Relaxed structures from a DFT study of Te on Nb's site at the top of the slip by 1/2[1-11] on (110) in Nb (Im-3m)

They can include metastable forms and reference structures, such as a clean host or a free molecule. Learned potentials proposed many of the starting structures, and made any amorphous part.

A guest at one site (Nb107Te), relaxed in r2SCAN with the slip held:
108
Lattice="7.6295 -5.3949 0 1.9074 10.7897 0 -1.4305 0 21.1812" pbc="T T T"
Nb 5.719 -4.043 1.064
Nb 1.917 -1.353 1.064
Nb 4.772 -1.35 1.071
Nb 7.619 -1.345 1.083
Nb 0.95 1.349 1.067
Nb 3.814 1.342 1.077
Nb 6.677 1.352 1.089
Nb 2.852 4.046 1.084
Nb 5.719 4.05 1.081
Nb 8.589 4.047 1.072
Nb 1.915 6.743 1.089
Nb 4.771 6.741 1.077
Nb 3.819 -2.701 3.411
Nb 6.676 -2.704 3.424
Nb 0.003 0 3.392
Nb 2.868 -0.01 3.417
Nb 5.724 -0.014 3.432
Nb 1.923 2.726 3.38
Nb 4.765 2.699 3.42
Nb 7.608 2.673 3.382
Nb 0.95 5.397 3.434
Nb 3.81 5.409 3.432
Nb 6.671 5.402 3.416
Nb 2.868 8.097 3.42
Nb 5.725 -4.035 5.73
Nb 1.912 -1.362 5.725
Nb 3.838 1.341 5.729
Nb 1.007 1.371 5.669
Nb 8.536 4.023 5.66
Nb 5.692 4.057 5.731
Nb 4.779 -1.354 5.75
Nb 7.636 -1.352 5.762
Nb 6.678 1.36 5.762
Nb 2.851 4.038 5.757
Nb 1.898 6.744 5.759
Nb 4.762 6.748 5.754
Te -0.001 -0.015 7.955
Nb 3.819 -2.698 8.089
Nb 6.69 -2.65 8.111
Nb 2.909 -0.057 8.069
Nb 5.758 0.047 8.13
Nb 1.912 2.644 8.106
Nb 4.767 2.706 8.082
Nb 7.627 2.756 8.102
Nb 0.946 5.398 8.131
Nb 3.77 5.357 8.127
Nb 6.632 5.451 8.07
Nb 2.854 8.036 8.097
Nb 1.413 0.027 10.513
Nb 8.113 5.392 10.515
Nb 5.25 -2.695 10.592
Nb 4.254 -0.006 10.599
Nb 7.138 -0.003 10.63
Nb 3.35 2.712 10.61
Nb 6.202 2.672 10.61
Nb 0.479 2.781 10.638
Nb 2.404 5.388 10.626
Nb 5.285 5.389 10.595
Nb 1.427 8.013 10.628
Nb 4.276 8.095 10.583
Nb 6.187 -1.355 12.949
Nb 3.318 -1.341 12.917
Nb -0.486 1.335 12.91
Nb 2.382 1.35 12.942
Nb 5.238 1.348 12.946
Nb 4.31 4.045 12.944
Nb 7.154 4.045 12.941
Nb 6.21 6.74 12.921
Nb 3.349 6.751 12.949
Nb 2.384 9.456 12.904
Nb 1.435 4.048 12.956
Nb 0.481 6.738 12.958
Nb 5.239 -2.701 15.244
Nb 1.422 0.004 15.244
Nb 4.287 0.004 15.248
Nb 0.475 2.694 15.248
Nb 5.251 5.395 15.247
Nb 8.109 5.393 15.241
Nb 4.286 8.1 15.242
Nb 7.151 -0.003 15.264
Nb 3.346 2.696 15.262
Nb 6.204 2.697 15.262
Nb 2.387 5.389 15.264
Nb 1.434 8.095 15.25
Nb 3.337 -1.344 17.58
Nb 6.192 -1.345 17.592
Nb -0.477 1.352 17.588
Nb 2.384 1.354 17.591
Nb 5.246 1.352 17.604
Nb 1.424 4.045 17.6
Nb 4.294 4.045 17.603
Nb 7.158 4.041 17.592
Nb 0.479 6.74 17.602
Nb 3.339 6.738 17.593
Nb 6.2 6.74 17.585
Nb 2.386 9.441 17.587
Nb 5.243 -2.695 19.911
Nb 1.431 0.003 19.913
Nb 4.287 0 19.927
Nb 7.149 0.002 19.93
Nb 0.47 2.7 19.925
Nb 3.335 2.697 19.933
Nb 6.204 2.698 19.931
Nb 2.386 5.397 19.934
Nb 5.247 5.39 19.921
Nb 8.109 5.393 19.916
Nb 1.437 8.09 19.921
Nb 4.294 8.09 19.915

A guest at one site (Nb107Te), relaxed in r2SCAN with the slip held:
108
Lattice="7.6295 -5.3949 0 1.9074 10.7897 0 -1.4305 0 21.1812" pbc="T T T"
Nb 8.571 4.024 1.044
Nb 2.874 4.068 1.039
Nb 5.728 -4.043 1.088
Nb 7.625 -1.351 1.081
Nb 1.913 -1.347 1.086
Nb 4.768 -1.35 1.067
Nb 0.957 1.349 1.076
Nb 3.806 1.345 1.083
Nb 6.671 1.348 1.074
Nb 5.721 4.048 1.076
Nb 1.908 6.743 1.073
Nb 4.772 6.745 1.077
Nb 3.818 -2.695 3.422
Nb 6.682 -2.702 3.425
Nb -0.018 -0.035 3.362
Nb 2.856 0.006 3.427
Nb 5.718 -0.005 3.417
Nb 1.927 2.732 3.357
Nb 4.771 2.696 3.409
Nb 7.636 2.709 3.422
Nb 0.95 5.397 3.405
Nb 3.807 5.385 3.419
Nb 6.673 5.394 3.413
Nb 2.865 8.091 3.41
Nb 1.937 -1.396 5.743
Nb 4.77 -1.348 5.741
Nb 7.596 -1.301 5.743
Nb 3.882 1.341 5.747
Te 0.956 1.354 5.72
Nb 6.707 1.379 5.738
Nb 2.844 4.014 5.747
Nb 5.722 4.047 5.733
Nb 1.91 6.741 5.736
Nb 4.739 6.712 5.741
Nb 5.655 -4.038 5.753
Nb 8.597 4.075 5.754
Nb 3.822 -2.687 8.082
Nb 6.67 -2.694 8.097
Nb -0.005 -0.054 8.133
Nb 2.866 -0.008 8.093
Nb 5.718 -0.005 8.078
Nb 1.913 2.743 8.139
Nb 4.778 2.698 8.097
Nb 7.639 2.708 8.078
Nb 0.945 5.4 8.098
Nb 3.805 5.387 8.078
Nb 6.664 5.4 8.101
Nb 2.869 8.085 8.095
Nb 5.248 -2.699 10.588
Nb 1.417 -0.01 10.582
Nb 4.288 0.003 10.581
Nb 7.148 -0.002 10.592
Nb 0.484 2.71 10.588
Nb 3.359 2.704 10.623
Nb 6.201 2.693 10.59
Nb 2.387 5.388 10.586
Nb 5.248 5.394 10.592
Nb 8.087 5.392 10.625
Nb 1.429 8.098 10.584
Nb 4.298 8.093 10.59
Nb 3.338 -1.348 12.931
Nb 6.197 -1.344 12.934
Nb 2.376 1.34 12.944
Nb 5.238 1.348 12.935
Nb -0.473 1.356 12.944
Nb 1.431 4.048 12.935
Nb 7.152 4.041 12.941
Nb 4.293 4.052 12.942
Nb 0.478 6.742 12.931
Nb 3.341 6.742 12.931
Nb 6.207 6.746 12.94
Nb 2.385 9.435 12.938
Nb 4.289 0.001 15.25
Nb 7.149 0.005 15.242
Nb 2.383 5.394 15.247
Nb 4.294 8.089 15.244
Nb 5.245 -2.695 15.253
Nb 1.43 -0.005 15.252
Nb 0.474 2.701 15.251
Nb 3.337 2.699 15.252
Nb 6.2 2.699 15.253
Nb 5.247 5.395 15.255
Nb 8.11 5.392 15.252
Nb 1.433 8.087 15.252
Nb 3.339 -1.349 17.592
Nb 6.2 -1.347 17.582
Nb -0.479 1.345 17.593
Nb 5.24 1.344 17.59
Nb 2.382 1.351 17.585
Nb 1.429 4.049 17.587
Nb 4.291 4.049 17.591
Nb 7.155 4.044 17.593
Nb 0.476 6.741 17.584
Nb 3.343 6.749 17.591
Nb 6.2 6.745 17.59
Nb 2.386 9.436 17.59
Nb 5.246 -2.698 19.921
Nb 1.433 0 19.918
Nb 4.289 0.001 19.921
Nb 7.144 -0.002 19.92
Nb 0.478 2.697 19.917
Nb 3.338 2.696 19.921
Nb 6.199 2.7 19.922
Nb 2.382 5.393 19.922
Nb 5.247 5.402 19.924
Nb 8.109 5.392 19.922
Nb 1.433 8.089 19.925
Nb 4.292 8.094 19.926

A guest at one site (Nb107Te), relaxed in r2SCAN with the slip held:
108
Lattice="7.6295 -5.3949 0 1.9074 10.7897 0 -1.4305 0 21.1812" pbc="T T T"
Nb 0.979 1.379 1.018
Nb 8.561 4.014 1.021
Nb 5.732 -4.046 1.08
Nb 1.902 -1.351 1.08
Nb 4.763 -1.352 1.081
Nb 7.626 -1.343 1.068
Nb 3.817 1.344 1.067
Nb 6.678 1.359 1.079
Nb 2.856 4.039 1.079
Nb 5.719 4.05 1.073
Nb 1.909 6.738 1.071
Nb 4.772 6.747 1.084
Nb 3.814 -2.698 3.422
Nb 6.664 -2.64 3.421
Te -0.002 -0.003 3.395
Nb 2.916 -0.001 3.418
Nb 5.746 0.031 3.422
Nb 1.906 2.686 3.419
Nb 4.77 2.696 3.424
Nb 7.632 2.71 3.424
Nb 0.955 5.396 3.426
Nb 3.791 5.364 3.422
Nb 6.619 5.396 3.426
Nb 2.875 8.035 3.427
Nb 5.724 -4.047 5.742
Nb 4.779 -1.352 5.733
Nb 1.903 -1.347 5.747
Nb 3.821 1.342 5.749
Nb 6.681 1.359 5.742
Nb 2.857 4.033 5.742
Nb 4.76 6.748 5.737
Nb 7.637 -1.356 5.753
Nb 0.973 1.367 5.783
Nb 8.561 4.032 5.792
Nb 5.716 4.052 5.752
Nb 1.901 6.749 5.758
Nb 3.817 -2.697 8.086
Nb 6.688 -2.705 8.084
Nb 0 0 8.091
Nb 2.863 -0.021 8.075
Nb 5.728 -0.009 8.085
Nb 1.935 2.694 8.123
Nb 4.768 2.695 8.093
Nb 7.598 2.704 8.124
Nb 0.952 5.398 8.093
Nb 3.812 5.403 8.086
Nb 6.674 5.415 8.076
Nb 2.847 8.097 8.084
Nb 5.241 -2.698 10.585
Nb 1.427 0.008 10.591
Nb 4.285 0.005 10.582
Nb 7.151 -0.008 10.593
Nb 0.468 2.698 10.598
Nb 3.341 2.706 10.6
Nb 6.202 2.686 10.599
Nb 2.388 5.398 10.591
Nb 5.252 5.392 10.584
Nb 8.106 5.389 10.591
Nb 1.442 8.091 10.601
Nb 4.29 8.097 10.581
Nb 3.334 -1.344 12.929
Nb 6.192 -1.344 12.932
Nb -0.483 1.351 12.935
Nb 2.379 1.351 12.933
Nb 5.246 1.351 12.93
Nb 1.429 4.045 12.937
Nb 4.294 4.046 12.932
Nb 7.16 4.043 12.937
Nb 0.482 6.738 12.939
Nb 3.343 6.74 12.931
Nb 6.197 6.743 12.931
Nb 2.388 9.439 12.935
Nb 5.24 -2.69 15.242
Nb 1.426 0.002 15.24
Nb 4.285 0.005 15.243
Nb 7.152 0.002 15.248
Nb 0.471 2.702 15.245
Nb 3.337 2.699 15.246
Nb 6.205 2.696 15.25
Nb 5.249 5.39 15.244
Nb 8.105 5.394 15.248
Nb 1.436 8.085 15.247
Nb 4.294 8.089 15.247
Nb 2.39 5.39 15.253
Nb 3.337 -1.348 17.586
Nb 6.187 -1.347 17.591
Nb -0.477 1.349 17.58
Nb 2.383 1.341 17.588
Nb 5.244 1.358 17.593
Nb 1.424 4.038 17.595
Nb 7.157 4.048 17.589
Nb 4.293 4.056 17.592
Nb 0.483 6.742 17.595
Nb 3.343 6.741 17.59
Nb 6.2 6.747 17.583
Nb 2.389 9.434 17.583
Nb 5.241 -2.7 19.928
Nb 1.427 -0.009 19.926
Nb 4.284 0.001 19.927
Nb 7.147 0.002 19.921
Nb 0.489 2.715 19.886
Nb 3.336 2.699 19.918
Nb 6.185 2.683 19.888
Nb 2.387 5.395 19.93
Nb 5.253 5.402 19.932
Nb 8.111 5.395 19.917
Nb 1.437 8.092 19.931
Nb 4.294 8.089 19.919

A guest at one site (Nb107Te), relaxed in r2SCAN with the slip held:
108
Lattice="7.6295 -5.3949 0 1.9074 10.7897 0 -1.4305 0 21.1812" pbc="T T T"
Nb 5.658 -4.04 1.081
Nb 1.924 -1.411 1.078
Nb 4.768 -1.348 1.081
Nb 7.612 -1.287 1.076
Nb 3.879 1.344 1.074
Te 0.954 1.35 1.086
Nb 6.702 1.38 1.081
Nb 2.855 4.033 1.079
Nb 5.723 4.046 1.078
Nb 8.589 4.059 1.081
Nb 1.906 6.742 1.079
Nb 4.742 6.711 1.081
Nb 3.816 -2.692 3.423
Nb 6.679 -2.699 3.422
Nb 2.856 0.001 3.419
Nb 5.722 -0.004 3.42
Nb 4.773 2.696 3.43
Nb 7.636 2.705 3.425
Nb 0.951 5.395 3.433
Nb 3.81 5.387 3.423
Nb 6.674 5.4 3.434
Nb 2.862 8.09 3.434
Nb -0.024 -0.026 3.475
Nb 1.929 2.72 3.476
Nb 5.726 -4.042 5.739
Nb 7.624 -1.355 5.736
Nb 1.911 -1.344 5.738
Nb 0.952 1.349 5.747
Nb 3.814 1.348 5.735
Nb 6.672 1.346 5.739
Nb 5.723 4.047 5.748
Nb 1.907 6.742 5.747
Nb 4.772 6.745 5.74
Nb 4.767 -1.349 5.751
Nb 8.573 4.032 5.777
Nb 2.872 4.061 5.774
Nb 3.816 -2.695 8.091
Nb 6.677 -2.698 8.092
Nb 0.002 -0.005 8.094
Nb 2.861 0.001 8.089
Nb 5.717 0 8.089
Nb 1.908 2.702 8.092
Nb 4.77 2.695 8.089
Nb 7.632 2.704 8.086
Nb 0.942 5.399 8.086
Nb 3.813 5.389 8.086
Nb 6.674 5.396 8.091
Nb 2.872 8.087 8.087
Nb 5.245 -2.695 10.589
Nb 1.431 0 10.59
Nb 4.288 0 10.59
Nb 7.152 0.001 10.586
Nb 0.475 2.701 10.589
Nb 3.34 2.699 10.59
Nb 6.198 2.696 10.588
Nb 2.385 5.396 10.584
Nb 5.249 5.394 10.59
Nb 8.109 5.394 10.592
Nb 1.429 8.091 10.587
Nb 4.291 8.088 10.587
Nb 3.338 -1.348 12.933
Nb 6.199 -1.348 12.927
Nb -0.478 1.349 12.934
Nb 2.382 1.35 12.926
Nb 5.241 1.346 12.929
Nb 1.431 4.049 12.928
Nb 4.293 4.047 12.93
Nb 7.154 4.042 12.932
Nb 0.476 6.742 12.927
Nb 3.341 6.748 12.93
Nb 6.201 6.743 12.927
Nb 2.384 9.44 12.928
Nb 5.245 -2.698 15.245
Nb 1.432 -0.002 15.242
Nb 4.291 0.001 15.243
Nb 7.145 0 15.245
Nb 0.477 2.699 15.241
Nb 3.338 2.695 15.244
Nb 6.199 2.702 15.247
Nb 2.382 5.391 15.247
Nb 5.246 5.401 15.245
Nb 8.108 5.394 15.244
Nb 1.435 8.09 15.246
Nb 4.293 8.091 15.245
Nb 6.196 -1.352 17.596
Nb 3.339 -1.35 17.58
Nb -0.474 1.348 17.587
Nb 2.377 1.343 17.596
Nb 5.239 1.349 17.591
Nb 4.291 4.047 17.582
Nb 7.142 4.028 17.555
Nb 1.442 4.062 17.551
Nb 0.475 6.744 17.582
Nb 3.341 6.745 17.59
Nb 6.206 6.748 17.598
Nb 2.389 9.446 17.595
Nb 5.25 -2.698 19.928
Nb 1.428 -0.001 19.928
Nb 4.29 -0.005 19.926
Nb 7.151 0.003 19.91
Nb 0.5 2.721 19.874
Nb 3.341 2.694 19.912
Nb 6.202 2.707 19.925
Nb 2.379 5.387 19.923
Nb 5.24 5.398 19.916
Nb 8.085 5.37 19.873
Nb 1.432 8.092 19.911
Nb 4.294 8.096 19.928

A guest at one site (Nb107Te), relaxed in r2SCAN with the slip held:
108
Lattice="7.6295 -5.3949 0 1.9074 10.7897 0 -1.4305 0 21.1812" pbc="T T T"
Nb 5.724 -4.041 1.083
Nb 1.883 -1.371 1.132
Nb 7.628 -1.356 1.078
Nb 4.765 -1.348 1.078
Nb 0.957 1.35 1.076
Nb 6.683 1.342 1.092
Nb 3.836 1.374 1.132
Nb 2.857 4.049 1.092
Nb 5.716 4.033 1.083
Nb 8.577 4.05 1.094
Nb 4.772 6.742 1.095
Nb 1.916 6.755 1.084
Nb 3.818 -2.693 3.419
Nb 6.676 -2.698 3.433
Nb 0.006 0.005 3.419
Nb 2.858 0 3.427
Nb 5.716 -0.007 3.416
Nb 1.904 2.696 3.418
Nb 7.63 2.695 3.434
Nb 0.951 5.394 3.422
Nb 3.816 5.396 3.43
Nb 6.681 5.395 3.425
Nb 4.778 2.714 3.457
Nb 2.852 8.077 3.458
Nb 5.723 -4.049 5.747
Nb 1.908 -1.347 5.747
Nb 4.768 -1.35 5.743
Nb 7.628 -1.348 5.743
Nb 3.811 1.349 5.745
Nb 6.675 1.342 5.742
Nb 0.95 1.351 5.746
Nb 2.856 4.048 5.741
Nb 5.722 4.041 5.742
Nb 8.583 4.05 5.746
Nb 1.911 6.748 5.742
Nb 4.778 6.745 5.744
Nb 3.817 -2.698 8.089
Nb 6.674 -2.696 8.084
Nb 0.003 -0.003 8.091
Nb 2.862 0 8.085
Nb 5.722 0.005 8.086
Nb 1.904 2.699 8.086
Nb 4.764 2.698 8.086
Nb 7.628 2.697 8.088
Nb 0.952 5.396 8.083
Nb 3.816 5.395 8.088
Nb 6.68 5.393 8.089
Nb 2.864 8.089 8.087
Nb 5.247 -2.699 10.587
Nb 1.43 0 10.586
Nb 4.288 0.003 10.58
Nb 7.149 0.002 10.582
Nb 0.475 2.698 10.582
Nb 3.335 2.7 10.584
Nb 6.201 2.698 10.582
Nb 2.383 5.395 10.583
Nb 5.247 5.393 10.588
Nb 8.107 5.39 10.585
Nb 1.435 8.092 10.585
Nb 4.295 8.091 10.585
Nb 3.341 -1.351 12.925
Nb 6.198 -1.346 12.924
Nb -0.476 1.35 12.927
Nb 2.384 1.347 12.924
Nb 5.246 1.345 12.925
Nb 1.421 4.045 12.927
Nb 4.288 4.042 12.929
Nb 7.153 4.053 12.929
Nb 0.477 6.748 12.929
Nb 3.343 6.742 12.93
Nb 6.201 6.743 12.928
Nb 2.388 9.441 12.926
Nb 5.245 -2.697 15.238
Nb 1.434 0 15.244
Nb 7.148 -0.001 15.246
Nb 3.347 2.713 15.213
Nb 6.198 2.7 15.237
Nb 2.383 5.394 15.241
Nb 5.248 5.396 15.249
Nb 1.421 8.076 15.214
Nb 4.286 -0.005 15.252
Nb 0.474 2.693 15.252
Nb 8.113 5.402 15.255
Nb 4.295 8.094 15.253
Nb 2.408 1.371 17.539
Nb 2.362 9.416 17.539
Nb 6.197 -1.354 17.588
Nb 3.335 -1.35 17.595
Nb -0.473 1.348 17.593
Nb 5.251 1.345 17.577
Nb 1.427 4.048 17.576
Nb 4.283 4.035 17.587
Nb 7.146 4.052 17.579
Nb 3.341 6.74 17.579
Nb 0.483 6.757 17.588
Nb 6.201 6.751 17.593
Nb 5.245 -2.697 19.926
Te 1.431 0 19.926
Nb 4.359 -0.003 19.924
Nb 7.18 0.032 19.924
Nb 3.332 2.682 19.924
Nb 6.199 2.697 19.926
Nb 0.458 2.76 19.924
Nb 2.384 5.395 19.926
Nb 5.218 5.363 19.928
Nb 8.039 5.398 19.929
Nb 4.31 8.029 19.928
Nb 1.437 8.108 19.928
